Relaxed surfaces of Al3Ta (I4/mmm)

Miller indices refer to the conventional cell with roughly a = 3.8 Å, c = 8.5 Å. A slab's termination, or an adsorbate's site, needn't be the most stable one. Unless it was free, the lattice is the bulk crystal's, which may come from another functional.

A (112) slab (21 Al and 7 Ta atoms), relaxed in r2SCAN:
28
Lattice="5.0437 0 0 0 5.4245 0 0 0 28.6203" pbc="T T F"
Al 5.02 0 7.202
Al 2.521 1.405 7.417
Al 2.521 4.019 7.417
Ta 4.987 2.712 7.534
Ta 3.561 0 9.714
Al 1.03 1.352 9.705
Al 3.517 2.712 9.737
Al 1.03 4.073 9.705
Al 2.103 0 11.996
Al 4.639 1.358 12.015
Ta 2.116 2.712 12.039
Al 4.639 4.067 12.015
Ta 0.668 0 14.31
Al 3.19 1.356 14.31
Al 0.668 2.712 14.31
Al 3.19 4.069 14.31
Al 4.277 0 16.624
Al 1.741 1.358 16.606
Ta 4.263 2.712 16.581
Al 1.741 4.067 16.606
Ta 2.818 0 18.906
Al 0.306 1.352 18.915
Al 2.862 2.712 18.883
Al 0.306 4.073 18.915
Ta 1.392 2.712 21.087
Al 3.859 1.405 21.203
Al 3.859 4.019 21.203
Al 1.36 0 21.418

A (101) slab (24 Al and 8 Ta atoms), relaxed in r2SCAN:
32
Lattice="5.0437 0 0 -2.1266 7.0952 0 0 0 28.8862" pbc="T T F"
Al -1.96 7.037 7.582
Al 2.526 1.02 8.317
Al -1.033 4.588 8.32
Ta -0.055 2.081 9.241
Ta 1.424 5.643 9.255
Al 2.462 3.137 9.953
Al -1.089 6.661 10.102
Al 3.531 0.624 10.938
Al -0.034 4.156 10.925
Al 1.048 1.659 11.803
Al 2.502 5.173 11.807
Ta 3.573 2.679 12.701
Ta -0.007 6.224 12.71
Al 4.646 0.162 13.56
Al 1.055 3.714 13.566
Al 2.13 1.199 14.444
Al 3.582 4.747 14.442
Al -0.387 2.233 15.321
Al 1.066 5.784 15.326
Ta 2.139 3.267 16.186
Ta -1.451 6.818 16.176
Al 3.21 0.773 17.08
Al -0.379 4.287 17.083
Al 2.181 5.322 17.948
Al 0.702 1.79 17.961
Al -0.37 6.38 18.784
Al 3.25 2.809 18.933
Ta 4.288 0.303 19.632
Ta 0.723 3.865 19.646
Al 1.701 1.358 20.566
Al 3.186 4.926 20.569
Al 0.502 6.005 21.304

A (110) slab (36 Al and 12 Ta atoms), relaxed in r2SCAN:
48
Lattice="5.4245 0 0 0 8.5047 0 0 0 31.1736" pbc="T T F"
Al 1.356 6.379 7.619
Al 4.068 6.379 7.619
Al 0 0.089 8.652
Al 2.712 4.163 8.652
Ta 0 4.359 8.893
Ta 2.712 8.398 8.893
Al 1.356 2.126 9.988
Al 4.068 2.126 9.988
Al 1.356 6.379 10.24
Al 4.068 6.379 10.24
Ta 0 0.003 11.529
Al 2.712 0.042 11.534
Al 0 4.21 11.534
Ta 2.712 4.25 11.529
Al 1.356 2.126 12.827
Al 4.068 2.126 12.827
Al 1.356 6.379 12.898
Al 4.068 6.379 12.898
Al 0 0.014 14.223
Ta 2.712 0 14.241
Al 2.712 4.238 14.223
Ta 0 4.252 14.241
Al 1.356 2.126 15.57
Al 4.068 2.126 15.57
Al 1.356 6.379 15.603
Al 4.068 6.379 15.603
Ta 0 0 16.933
Ta 2.712 4.252 16.933
Al 0 4.267 16.951
Al 2.712 8.49 16.951
Al 1.356 2.126 18.276
Al 4.068 2.126 18.276
Al 1.356 6.379 18.347
Al 4.068 6.379 18.347
Ta 0 4.255 19.644
Al 2.712 4.294 19.639
Al 0 8.463 19.639
Ta 2.712 8.502 19.644
Al 1.356 2.126 20.933
Al 4.068 2.126 20.933
Al 1.356 6.379 21.186
Al 4.068 6.379 21.186
Ta 0 0.107 22.281
Ta 2.712 4.145 22.281
Al 0 4.341 22.521
Al 2.712 8.416 22.521
Al 1.356 2.126 23.554
Al 4.068 2.126 23.554

A (001) slab (12 Al and 4 Ta atoms), relaxed in r2SCAN with the first 8 atoms held:
16
Lattice="3.8357 0 0 0 3.8357 0 0 0 29.7832" pbc="T T F"
Al 1.918 0 11.702
Al 0 1.918 11.702
Al 0 0 13.829
Ta 1.918 1.918 13.829
Al 1.918 0 15.955
Al 0 1.918 15.955
Ta 0 0 18.081
Al 1.918 1.918 18.081
Al 1.918 0 7.456
Al 0 1.918 7.456
Ta 0 0 9.535
Al 1.918 1.918 9.553
Al 1.918 0 20.247
Al 0 1.918 20.247
Ta 1.918 1.918 22.292
Al 0 0 22.609
